Relaxed structures: amorphous Al51Hf33Ti16 oxide

A learned potential made each cell by melting and quenching, and DFT then relaxed it at 0 K.

A cell of the glass, with its volume free (Al18Hf12O63Ti6), relaxed in r2SCAN+rVV10:
99
Lattice="10.3603 0 0 0 10.3603 0 0 0 10.3603" pbc="T T T"
O 1.78 1.74 0.005
O 7.113 1.548 0.085
O 9.901 0.256 0.288
Ti 5.348 2.446 0.454
O 6.454 3.845 0.655
O 4.403 5.782 0.755
Al 0.317 2.573 0.861
O 9.832 6.462 0.87
O 3.582 3.28 1.049
O 0.944 4.284 1.246
Ti 2.752 4.931 1.204
Al 5.04 8.424 1.181
Hf 8.073 0.204 1.289
Hf 8.04 7.385 1.266
O 8.968 3.142 1.491
Al 6.125 5.39 1.485
O 2.111 10.037 1.619
O 6.159 9.697 1.689
O 4.99 1.497 2.014
O 6.031 7.173 2.044
Hf 2.902 1.542 2.098
O 3.647 8.142 2.211
O 7.884 5.569 2.358
O 0.989 2.015 2.492
Hf 9.669 4.822 2.515
O 8.766 8.761 2.581
O 2.667 5.63 2.87
O 5.291 4.778 2.979
O 7.584 1.083 3.083
Al 2.412 9.078 3.192
Hf 4.495 6.707 3.503
Hf 5.711 0.171 3.593
O 0.177 6.473 3.61
O 3.446 0.118 3.73
O 3.116 2.778 3.796
Al 9.828 8.132 3.838
O 9.79 3.296 3.938
Al 1.22 2.747 4.138
O 5.384 8.581 4.114
O 0.771 9.285 4.13
Al 8.411 2.206 4.17
Al 1.8 5.942 4.446
Hf 4.936 3.603 4.541
O 2.741 7.634 4.505
O 7.187 3.365 4.739
O 6.105 6.389 4.909
O 5.068 1.565 5.002
O 1.441 4.251 5.063
O 3.823 5.387 5.152
O 1.52 1.375 5.251
O 8.713 7.98 5.284
Ti 6.718 8.09 5.34
O 6.893 10.003 5.279
Al 3.305 0.908 5.426
O 8.967 1.047 5.467
O 9.391 5.253 6.004
Hf 0.269 0.098 6.121
O 1.315 6.382 6.155
Al 2.299 7.967 6.277
O 3.147 9.611 6.332
O 5.433 3.913 6.58
Hf 7.848 4.044 6.6
Hf 5.027 6.051 6.688
Ti 7.508 0.444 6.819
Ti 0.755 4.497 6.79
O 0.684 8.602 6.789
O 9.733 3.128 6.947
Hf 9.688 7.033 6.868
O 5.785 8.075 6.895
O 3.587 1.747 6.991
O 7.116 2.159 7.182
O 7.187 5.943 7.217
Al 5.281 2.164 7.427
O 3.442 7.319 7.595
O 5.764 0.278 7.703
O 8.905 10.069 7.747
O 0.943 0.855 7.906
O 1.704 3.337 8.029
Hf 4.311 9.319 8.035
Al 0.201 2.379 8.27
O 0.296 5.657 8.28
Al 2.738 1.779 8.603
O 5.024 5.547 8.644
O 9.227 7.569 8.721
O 7.688 4.02 8.766
Al 6.783 5.488 8.885
O 4.573 2.358 9.132
O 3.031 0 9.186
Al 9.414 9.291 9.312
Al 3.915 6.592 9.543
O 9.727 2.704 9.689
Ti 0.465 6.796 9.734
O 0.789 8.675 9.729
O 4.64 8.213 9.825
O 2.242 6.221 10.075
Al 8.07 3.104 10.26
Al 1.49 10.241 10.323
O 6.997 6.261 10.357
O 7.977 8.983 10.358

A cell of the glass, with its volume free (Al18Hf12O63Ti6), relaxed in r2SCAN+rVV10:
99
Lattice="10.3618 0 0 0 10.3618 0 0 0 10.3618" pbc="T T T"
Al 8.18 0.072 0.056
O 6.959 4.679 0.504
O 6.085 7.063 0.525
O 3.207 6.147 0.702
O 0.456 6.172 0.811
O 9.239 3.407 0.927
Al 5.744 3.523 1.036
O 2.112 3.763 1.022
Al 0.418 4.371 1.037
O 3.26 8.847 0.989
Ti 1.688 7.491 1.2
O 3.926 1.907 1.275
O 1.131 0.929 1.363
O 6.682 2.147 1.705
O 8.538 10.172 1.722
O 5.91 9.923 2.134
O 4.95 4.588 2.201
Al 8.289 2.836 2.298
Hf 6.723 6.032 2.285
O 0.451 8.46 2.277
Ti 4.377 8.854 2.448
Al 2.44 1.331 2.472
Al 5.259 1.279 2.463
Hf 2.981 4.953 2.492
O 7.937 7.553 2.523
O 5.014 7.127 2.813
O 0.605 4.664 2.905
O 2.19 6.744 2.906
Al 7.394 9.209 2.904
O 7.472 4.197 3.047
O 3.821 0.353 3.12
Hf 10.113 10.211 3.165
O 9.592 2.083 3.317
O 2.278 2.81 3.564
Hf 0.376 6.946 3.833
O 1.531 0.399 3.87
O 5.223 2.506 3.851
Al 0.449 3.252 3.979
O 3.725 8.585 4.206
O 8.278 10.153 4.206
Al 6.302 3.908 4.441
O 6.378 8.633 4.404
O 3.293 4.913 4.557
O 6.3 5.799 4.589
O 9.284 5.917 4.607
Al 5.172 7.324 4.603
Al 2.982 10.107 4.73
O 10.345 8.75 4.759
Ti 3.646 2.927 5.027
O 7.684 3.593 5.541
O 3.623 1.164 5.64
O 1.537 6.9 5.576
O 10.296 3.39 5.653
Ti 7.515 9.17 5.787
O 5.108 3.771 5.91
Hf 8.111 5.601 6.049
O 4.475 7.178 6.216
Al 0.946 8.45 6.214
Hf 3.075 5.695 6.422
O 7.944 7.593 6.406
O 2.251 9.609 6.353
Hf 8.68 2.049 6.451
O 2.551 3.315 6.578
O 8.661 0.004 6.867
O 6.049 9.509 6.911
O 0.599 1.49 7.088
O 6.659 1.851 7.143
Hf 2.482 1.098 7.402
O 9.437 5.273 7.521
Hf 0.655 3.636 7.617
Al 4.986 8.175 7.648
Ti 5.38 3.486 7.724
O 0.015 8.249 7.7
O 1.609 5.504 7.807
O 4.248 4.984 7.935
O 6.856 4.39 8.145
O 9.083 2.818 8.173
Ti 5.813 0.608 8.255
O 4.359 1.875 8.322
Al 9.363 9.565 8.261
O 6.112 7.055 8.413
O 3.598 7.4 8.649
O 4.532 9.606 8.753
Hf 0.274 6.498 9.004
O 2.085 10.316 9.075
O 1.839 2.395 9.188
O 8.087 8.958 9.391
O 9.731 0.406 9.55
Hf 8.431 4.331 9.46
O 0.18 4.442 9.548
Al 3.032 8.894 9.509
Al 7.282 7.429 9.634
O 6.826 0.91 9.696
Hf 4.677 6.007 9.696
O 8.662 6.365 9.652
O 1.428 8.002 9.804
Al 0.969 0.952 9.993
O 4.682 3.808 9.989
Al 3.199 2.863 10.285

A cell of the glass, with its volume free (Al20Hf12O66Ti6), relaxed in r2SCAN+rVV10:
104
Lattice="10.4071 0 0 0 10.4071 0 0 0 10.4071" pbc="T T T"
Al 0.79 4.45 0.129
Hf 6.533 0.866 0.188
O 7.097 5.118 0.193
Hf 9.319 8.828 0.249
Hf 1.903 7.218 0.383
O 5.119 9.59 0.406
O 1.885 3.11 0.583
O 9.651 5.243 0.615
Ti 5.247 5.542 0.624
Ti 0.66 1.552 0.75
Hf 8.365 3.583 0.746
O 7.827 7.654 0.956
O 3.67 6.422 1.22
O 4.622 1.598 1.251
O 0.023 10.251 1.331
Ti 3.421 0.031 1.542
O 2.312 8.929 1.46
O 4.437 4.065 1.639
O 1.46 5.475 1.619
O 6.861 2.436 1.668
O 0.131 7.646 1.662
O 7.277 10.126 1.788
O 9.701 2.36 1.908
Hf 6.099 8.383 1.948
O 2.047 1.065 2.301
Al 3.043 5.05 2.408
O 6.006 6.331 2.442
Al 5.309 2.686 2.621
Hf 9.951 5.823 2.56
Al 0.688 9.125 2.61
O 8.375 4.413 2.656
O 4.589 9.739 2.79
O 2.439 3.612 3.221
Al 8.028 10.086 3.346
O 9.544 9.303 3.578
Ti 9.188 2.679 3.78
O 8.666 6.691 3.796
Al 2.1 1.968 3.925
Hf 7.028 5.358 3.937
O 6.904 8.795 3.926
O 4.689 1.679 4.023
O 5.716 3.823 4.042
O 1.494 8.488 4.046
O 2.903 5.937 4.077
O 0.205 4.753 4.204
O 0.263 1.981 4.311
O 7.991 1.129 4.359
Al 4.315 10.349 4.493
O 2.569 0.335 4.72
Al 2.827 7.584 4.704
Al 1.916 4.545 4.758
O 4.347 8.435 4.845
O 8.342 3.852 5.054
O 2.399 2.99 5.442
O 6.357 6.625 5.449
Hf 9.056 8.061 5.354
Al 5.037 2.756 5.516
Al 5.994 8.49 5.599
Al 1.475 9.692 5.703
O 5.641 10.319 5.817
Al 7.397 0.709 6.006
O 10.295 9.226 6.201
Hf 9.765 4.584 6.317
O 1.384 5.116 6.447
O 2.301 8.187 6.361
O 7.621 9.086 6.39
O 9.251 6.427 6.455
O 5.299 4.223 6.623
O 4.009 1.762 6.666
O 6.457 2.082 6.658
Al 2.264 2.164 6.977
Ti 5.54 5.995 7.018
O 1.663 0.465 7.138
O 0.344 2.746 7.185
O 8.575 0.748 7.388
O 5.288 7.919 7.389
O 3.649 6.077 7.457
Al 3.489 7.859 7.541
Al 5.05 0.681 7.554
O 8.529 3.72 7.768
Al 2.348 4.978 7.912
O 3.854 9.818 8.089
Hf 6.529 3.496 8.237
O 6.838 5.677 8.196
Al 7.963 9.6 8.192
Ti 9.559 2.099 8.336
O 2.679 3.28 8.357
O 6.26 10.041 8.552
O 8.355 7.988 8.905
Hf 1.875 9.946 8.876
O 5.2 1.847 9.056
Al 5.023 8.785 9.213
O 3.154 8.012 9.31
O 0.329 0.874 9.381
O 1.58 5.568 9.4
O 7.606 2.384 9.62
O 4.876 4.396 9.561
O 0.637 8.455 9.598
Al 7.392 6.717 9.72
O 8.294 10.344 9.879
O 10.071 3.097 9.97
O 5.68 7.245 10.074
O 2.712 0.765 10.207
Hf 3.711 2.798 10.172

A cell of the glass, with its volume free (Al18Hf12O63Ti6), relaxed in r2SCAN+rVV10:
99
Lattice="10.4325 0 0 0 10.4325 0 0 0 10.4325" pbc="T T T"
O 2.474 1.853 0.137
O 2.413 4.693 0.486
O 9.71 6.038 0.624
O 2.721 7.27 0.744
Al 2.889 0.306 0.907
O 10.255 3.459 0.895
O 9.389 9.171 0.947
O 1.494 9.668 1.026
Ti 3.165 3.284 1.09
Hf 8.382 4.468 1.111
O 6.298 4.732 1.27
Al 7.881 8.377 1.316
Hf 8.27 1.053 1.375
O 4.964 8.439 1.757
Al 0.264 9.607 2.257
O 7.313 9.773 2.275
Al 9.992 6.54 2.365
O 8.07 7.025 2.434
O 3.353 0.767 2.518
O 7.857 2.734 2.508
Al 2.775 6.915 2.477
O 4.526 3.276 2.589
O 9.79 0.65 2.673
Al 5.387 4.78 2.747
O 1.303 5.95 2.808
O 2.021 3.13 2.854
O 4.184 6.017 3.004
Al 5.862 9.13 3.043
O 9.374 4.944 3.089
O 0.084 8.07 3.137
Al 3.431 2.268 3.474
Hf 0.776 4.288 3.824
O 5.361 0.076 3.94
O 2.932 8.057 3.916
O 1.269 10.081 3.884
O 6.654 4.961 4.001
Al 7.343 6.636 4.038
O 5.904 7.683 4.181
Hf 7.877 3.247 4.489
O 9.951 2.855 4.617
Hf 3.325 10.233 4.59
Hf 10.049 0.713 4.71
Al 4.305 6.959 4.727
Al 0.999 8.431 4.761
O 8.093 1.168 4.862
O 3.274 1.718 5.064
O 8.514 6.88 5.272
O 3.966 5.272 5.44
O 6.123 2.653 5.522
O 9.972 9.271 5.576
Hf 6.368 0.474 5.738
O 1.238 4.44 5.816
O 1.098 7.061 5.838
O 7.361 9.174 6.085
O 4.682 9.896 6.103
O 8.508 4.12 6.319
O 2.162 9.775 6.283
O 0.516 1.43 6.358
O 3.774 7.494 6.395
Ti 8.756 8.181 6.473
Hf 5.173 4.121 6.592
Hf 2.397 5.999 6.79
Hf 10.318 3.314 6.882
O 6.351 5.669 7.016
Al 1.658 0.728 7.47
Hf 3.693 9.238 7.663
O 6.6 0.648 7.758
O 3.558 3.993 7.76
Ti 7.906 5.263 7.86
O 9.043 6.723 7.94
O 3.342 1.03 7.987
O 8.995 2.062 8.079
O 6.304 3.47 8.362
O 8.696 9.325 8.388
O 1.241 2.548 8.46
O 5.48 8.814 8.494
O 1.497 5.695 8.64
O 9.744 4.397 8.686
Ti 7.348 1.974 8.799
Al 3.141 2.578 8.85
O 3.021 7.628 8.815
O 1.242 9.994 8.767
Al 6.985 9.6 8.936
Al 10.262 6.178 9.275
Ti 10.025 9.579 9.57
O 7.457 5.245 9.671
O 0.41 7.872 9.661
Ti 10.175 2.679 9.766
O 4.658 5.935 9.827
Al 2.84 6.007 9.816
Al 5.765 4.528 9.953
O 7.138 0.507 10.139
O 4.471 3.209 10.143
Al 2.02 8.596 10.057
O 3.602 9.639 10.131
Hf 4.918 7.949 10.296
O 6.962 8.235 10.291
O 9.856 0.93 10.36
O 8.073 2.77 10.42

A cell of the glass, with its volume free (Al18Hf12O61Ti5), relaxed in r2SCAN+rVV10:
96
Lattice="10.2817 0 0 0 10.2817 0 0 0 10.2817" pbc="T T T"
O 2.359 6.418 0.024
O 6.406 8.86 0.255
O 1.838 0.635 0.46
O 7.221 1.141 0.947
O 6.037 6.112 0.949
O 5.443 3.213 1.034
Hf 2.08 8.461 1.011
Hf 7.727 7.585 1.131
Al 6.657 4.469 1.153
O 2.295 2.958 1.256
O 8.948 5.823 1.349
Hf 1.75 4.953 1.362
O 8.814 9.125 1.586
O 3.992 1.047 1.732
Hf 5.632 10.007 1.729
O 4.067 8.171 1.86
O 3.698 4.908 2.097
Hf 8.734 0.683 2.161
Al 2.058 1.178 2.198
Al 4.103 3.028 2.215
Ti 4.752 6.556 2.212
O 1.623 6.86 2.367
O 0.358 1.312 2.697
O 2.007 9.629 2.709
O 7.233 4.62 2.797
O 6.387 7.987 2.826
O 0.476 4.628 2.987
Al 8.996 5.171 3.076
O 6.734 0.472 3.197
O 2.808 2.302 3.564
O 5.204 2.917 3.866
O 4.985 6.147 4.033
Ti 1.104 6.316 4.017
O 8.712 2.117 4.112
O 9.604 6.681 4.113
O 9.155 9.887 4.084
Al 10.28 0.977 4.426
Al 2.435 9.307 4.387
O 3.988 10.167 4.53
Al 6.123 7.714 4.607
Hf 6.343 4.524 4.717
Al 4.16 1.686 4.767
O 8.466 4.594 4.762
O 2.411 5.052 4.786
Al 2.037 3.336 4.861
O 2.167 7.607 4.908
Hf 7.173 1.155 5.026
O 1.288 0.031 5.321
O 0.609 2.437 5.262
O 7.083 6.461 5.361
O 6.84 9.276 5.395
Al 8.634 9.245 5.623
O 4.714 7.967 5.699
Ti 9.358 3.302 5.816
O 5.399 1.187 6.032
O 3.146 2.515 6.014
O 7.16 3.051 6.044
Hf 3.628 6.269 5.962
O 0.134 4.786 6.092
Hf 8.885 6.113 6.249
Al 4.951 9.716 6.176
O 8.749 0.624 6.328
O 4.92 4.738 6.26
O 9.203 8.011 6.652
Al 1.655 0.324 7.054
O 3.279 9.977 7.14
O 9.119 2.945 7.679
Hf 3.958 3.351 7.665
O 2.712 4.858 7.718
O 7.967 5.085 7.749
O 3.068 7.289 7.736
Al 7.325 3.311 7.841
O 5.533 9.193 7.875
O 0.444 9.646 7.915
O 1.046 1.706 8.064
O 0.204 6.376 8.311
Al 3.859 8.752 8.283
Hf 9.321 0.978 8.365
O 7.288 1.478 8.599
O 5.71 3.351 8.596
Al 1.964 6.17 8.61
Ti 9.74 8.24 8.704
O 8.336 9.519 8.839
Al 6.596 9.963 9.078
O 3.198 2.226 9.164
Hf 9.102 5.193 9.539
O 8.345 7.067 9.531
O 5.29 0.723 9.898
Ti 1.213 2.301 9.877
O 3.374 9.241 9.864
Al 6.347 2.238 10.045
O 0.631 4.229 10.032
O 7.693 3.806 10.147
Al 3.554 0.783 10.153
O 0.457 8.332 10.186
O 9.826 1.623 10.256

A cell of the glass, with its volume free (Al18Hf12O63Ti6), relaxed in r2SCAN+rVV10:
99
Lattice="10.4035 0 0 0 10.4035 0 0 0 10.4035" pbc="T T T"
O 10.176 8.49 0.05
Ti 3.636 2.48 0.336
O 10.341 1.068 0.358
Al 6.708 7.561 0.399
Hf 5.789 0.168 0.45
Hf 1.678 4.966 0.517
O 10.146 3.652 0.631
O 7.169 4.105 0.639
Ti 8.791 4.847 0.91
O 3.837 0.698 1.067
Hf 5.388 4.763 1.224
O 2.294 8.716 1.153
O 5.716 8.759 1.155
O 0.303 6.105 1.377
O 2.17 3.209 1.514
O 7.896 6.877 1.591
Al 2.667 10.23 1.996
Al 10.227 0.927 2.102
O 4.709 3.016 2.095
O 3.488 5.761 2.062
Hf 9.715 7.705 2.064
O 9.271 9.747 2.169
O 6.402 0.821 2.292
O 1.418 0.792 2.697
Hf 2.837 7.49 2.815
O 8.672 4.702 2.857
Al 7.909 0.213 2.996
O 8.93 1.668 2.99
O 5.909 5.416 3.033
Ti 2.115 2.889 3.399
O 0.944 7.686 3.364
O 3.354 9.378 3.384
Ti 5.338 1.791 3.521
Al 7.566 5.964 3.708
O 0.463 3.115 3.951
Al 4.339 5.2 3.973
O 8.971 7.232 4.035
O 3.314 1.703 4.222
O 2.822 4.333 4.16
Hf 8.92 3.27 4.341
O 6.844 2.305 4.415
O 3.928 6.873 4.437
O 7.578 9.788 4.442
O 5.155 0.417 4.71
O 6.632 7.15 4.908
Al 0.274 7.596 5.013
O 7.73 4.78 5.083
Hf 3.075 10.228 5.238
O 5.065 4.576 5.489
Al 7.957 8.29 5.453
Al 5.081 7.435 5.64
O 1.915 8.461 5.68
O 9.674 8.814 5.829
Hf 6.759 0.748 5.93
O 8.847 1.297 5.985
O 0.721 6.204 6.023
O 4.488 8.969 6.112
O 1.149 0.526 6.29
O 9.787 3.655 6.309
Al 4.246 3.483 6.618
Al 9.896 10.347 6.626
Hf 6.8 5.272 6.741
O 5.377 2.121 6.796
O 7.143 9.335 6.804
O 2.556 2.964 6.917
O 8.213 6.756 6.935
Hf 1.119 4.408 7.016
Al 1.989 7.253 6.981
O 3.479 0.415 7.287
O 2.806 5.67 7.275
O 5.374 6.732 7.262
Al 8.862 2.499 7.392
O 7.589 3.712 7.827
Al 4.326 9.342 7.814
Ti 1.939 1.13 7.882
O 7.389 1.289 8.001
O 5.132 4.263 8.044
O 10.335 1.971 8.264
Al 6.16 2.658 8.349
O 0.765 7.504 8.273
O 3.252 8.046 8.303
O 9.295 9.777 8.28
Al 7.359 9.85 8.526
Hf 9.158 7.327 8.565
Hf 4.143 5.997 8.801
O 5.536 9.856 8.912
O 1.04 4.319 9.028
O 1.66 10.03 9.017
O 7.523 8.171 9.369
O 2.231 2.087 9.59
O 8.936 5.788 9.69
Ti 1.71 8.339 9.711
O 5.289 2.11 9.846
Al 0.459 2.563 9.845
O 2.512 6.574 10.04
Al 9.485 10.118 10.052
O 3.77 4.347 10.247
O 7.754 0.103 10.282
O 5.573 6.322 10.267
